Relaxed structures from a DFT study of the aqueous cleavage of the Si-O bond of Si(NH2)(OH)2-OSiH3 (a cluster model of silicon oxynitride) by HF; 3 further explicit waters

They can include metastable forms and fragments. Learned potentials proposed many of the starting structures.

The reactants' complex (1 F, 14 H, 1 N, 6 O and 2 Si atoms, singlet), relaxed in B3LYP-D4 in a continuum of water:
24
pbc="F F F"
N -0.824 1.337 -1.168
Si 0.016 -0.287 -1.06
O -1.069 -1.297 -0.458
O 1.358 -0.014 -0.21
O 0.391 -0.69 -2.567
Si 1.447 -0.859 -3.827
F -2.159 -0.839 1.707
O -0.248 -1.289 3.412
O -1.455 1.706 1.537
O 1.133 0.741 2.309
H -1.122 1.631 -0.198
H -0.22 2.081 -1.543
H -1.532 -1.13 0.449
H 1.319 0.261 0.754
H 1.22 -2.186 -4.443
H 2.837 -0.757 -3.327
H 1.18 0.212 -4.813
H -1.671 1.318 -1.752
H -1.013 -1.19 2.778
H 0.128 -2.163 3.226
H -1.819 0.793 1.677
H -0.555 1.648 1.915
H 1.928 0.999 2.801
H 0.73 -0.026 2.802

The products' complex (1 F, 14 H, 1 N, 6 O and 2 Si atoms, singlet), relaxed in B3LYP-D4 in a continuum of water:
24
pbc="F F F"
N -0.867 0.776 -1.051
Si -1.127 -1.127 -1.263
O -2.327 -0.999 -0.111
O 0.473 -1.312 -0.787
O -0.157 1.221 1.753
Si -0.501 0.057 2.876
F -1.342 -2.819 -1.433
O -1.47 -0.829 -2.87
O 2.649 0.321 -1.056
O 2.383 1.778 1.22
H 2.527 2.718 1.034
H -0.643 1.013 -0.069
H -2.749 -1.838 0.121
H 0.774 -2.232 -0.749
H -0.032 -1.283 2.444
H -1.972 0.04 3.041
H 0.14 0.378 4.178
H 1.856 -0.268 -1.008
H -1.678 -1.62 -3.387
H -1.708 1.303 -1.305
H 2.546 0.817 -1.882
H 0.802 1.455 1.584
H -0.106 1.137 -1.633
H 2.527 1.312 0.354

An intermediate (1 F, 14 H, 1 N, 6 O and 2 Si atoms, singlet), relaxed in B3LYP-D4 in a continuum of water:
24
pbc="F F F"
N -0.316 -1.044 0.426
Si 0.363 0.757 0.651
O 1.834 0.179 0.107
O -0.835 1.25 -0.409
O 0.003 0.638 2.266
Si 0.152 1.629 3.575
F 0.968 2.353 0.806
O -2.199 -0.037 -2.427
O 2.232 -1.729 -1.934
O -0.49 -2.159 -2.477
H -0.283 -1.397 -0.542
H 0.21 -1.709 1
H 2.533 0.849 0.058
H -0.852 2.205 -0.574
H -0.639 2.872 3.398
H 1.572 1.981 3.821
H -0.372 0.883 4.744
H -1.292 -1.111 0.73
H 1.301 -1.927 -2.169
H -1.161 -1.434 -2.548
H 2.15 -1.068 -1.214
H -1.735 0.464 -1.715
H -2.148 0.532 -3.21
H -0.995 -2.978 -2.363

An intermediate (1 F, 14 H, 1 N, 6 O and 2 Si atoms, singlet), relaxed in B3LYP-D4 in a continuum of water:
24
pbc="F F F"
N 1.742 -1.068 -0.229
Si 0.024 -1.379 -0.371
O -0.677 -2.013 -1.761
O -0.993 -1.017 0.938
O -0.243 0.272 -1.006
Si -1.01 0.764 -2.377
F 0.256 -2.98 0.282
O 2.284 0.761 1.757
O 0.359 2.067 0.706
O -1.672 1.317 2.074
H 2.138 -0.445 -0.932
H 2.339 -1.888 -0.13
H -0.718 -2.98 -1.776
H -1.072 -1.754 1.56
H -0.993 2.25 -2.352
H -0.315 0.313 -3.607
H -2.425 0.32 -2.426
H 0.159 1.39 -0.051
H 2.124 -0.011 1.126
H 2.06 0.429 2.64
H -0.454 1.94 1.318
H 1.158 1.649 1.209
H -2.522 1.645 1.742
H -1.547 0.419 1.663

An intermediate (1 F, 14 H, 1 N, 6 O and 2 Si atoms, singlet), relaxed in B3LYP-D4 in a continuum of water:
24
pbc="F F F"
N 1.66 -1.154 -0.091
Si -0.03 -1.452 -0.347
O -0.661 -1.855 -1.836
O -1.115 -1.014 0.855
O -0.189 0.346 -0.978
Si -0.687 0.857 -2.507
F 0.069 -3.058 0.201
O 1.949 0.5 2.175
O 0.277 2.104 0.736
O -2.16 1.382 1.704
H 2.122 -0.49 -0.709
H 2.247 -1.978 0.031
H -0.765 -2.802 -2.006
H -1.297 -1.725 1.487
H -0.562 2.332 -2.453
H 0.211 0.316 -3.546
H -2.093 0.484 -2.756
H 0.034 1.104 -0.269
H 1.905 -0.159 1.428
H 2.883 0.751 2.237
H -0.584 2.046 1.219
H 0.933 1.66 1.333
H -1.858 0.483 1.429
H -2.292 1.324 2.662

An intermediate (1 F, 14 H, 1 N, 6 O and 2 Si atoms, singlet), relaxed in B3LYP-D4 in a continuum of water:
24
pbc="F F F"
N 0.066 2.273 -1.264
Si -0.171 0.341 -1.114
O -1.688 0.825 0.091
O -0.525 -1.35 -0.938
O 0.738 0.383 0.341
Si 2.255 -0.056 0.728
F -1.388 0.512 -2.312
O 1.137 0.183 -2.226
O -0.637 -2.607 1.405
O -1.68 -0.344 2.455
H -1.061 0.088 3.063
H -0.203 2.622 -2.188
H -2.556 0.632 -0.297
H -1.167 -1.678 -1.583
H 2.605 -1.412 0.226
H 3.265 0.901 0.199
H 2.371 -0.068 2.209
H 0.262 -2.859 1.664
H 1.284 -0.734 -2.492
H -0.489 2.786 -0.575
H -0.546 -2.174 0.51
H -1.249 -1.205 2.209
H 1.044 2.537 -1.116
H -1.669 0.403 1.006

An intermediate (1 F, 14 H, 1 N, 6 O and 2 Si atoms, singlet), relaxed in B3LYP-D4 in a continuum of water:
24
pbc="F F F"
N -1.331 -1.334 -2.214
Si -0.433 -0.774 -0.572
O 1.069 -0.566 -1.38
O -1.89 -0.921 0.365
O 0.437 -0.325 1.118
Si -0.394 -0.213 2.582
F -0.065 -2.428 -0.256
O -0.792 0.895 -0.893
O 1.098 2.77 -0.65
O 2.563 1.126 0.896
H 2.785 1.563 1.733
H -1.196 -2.33 -2.411
H 1.617 -1.36 -1.347
H -2.104 -1.835 0.594
H -0.942 -1.529 2.96
H -1.431 0.838 2.558
H 0.655 0.177 3.557
H 1.457 2.941 -1.533
H -1.624 1.182 -0.494
H -0.976 -0.818 -3.024
H 0.381 2.086 -0.785
H 1.312 0.198 1.043
H -2.342 -1.173 -2.176
H 2.145 1.829 0.329
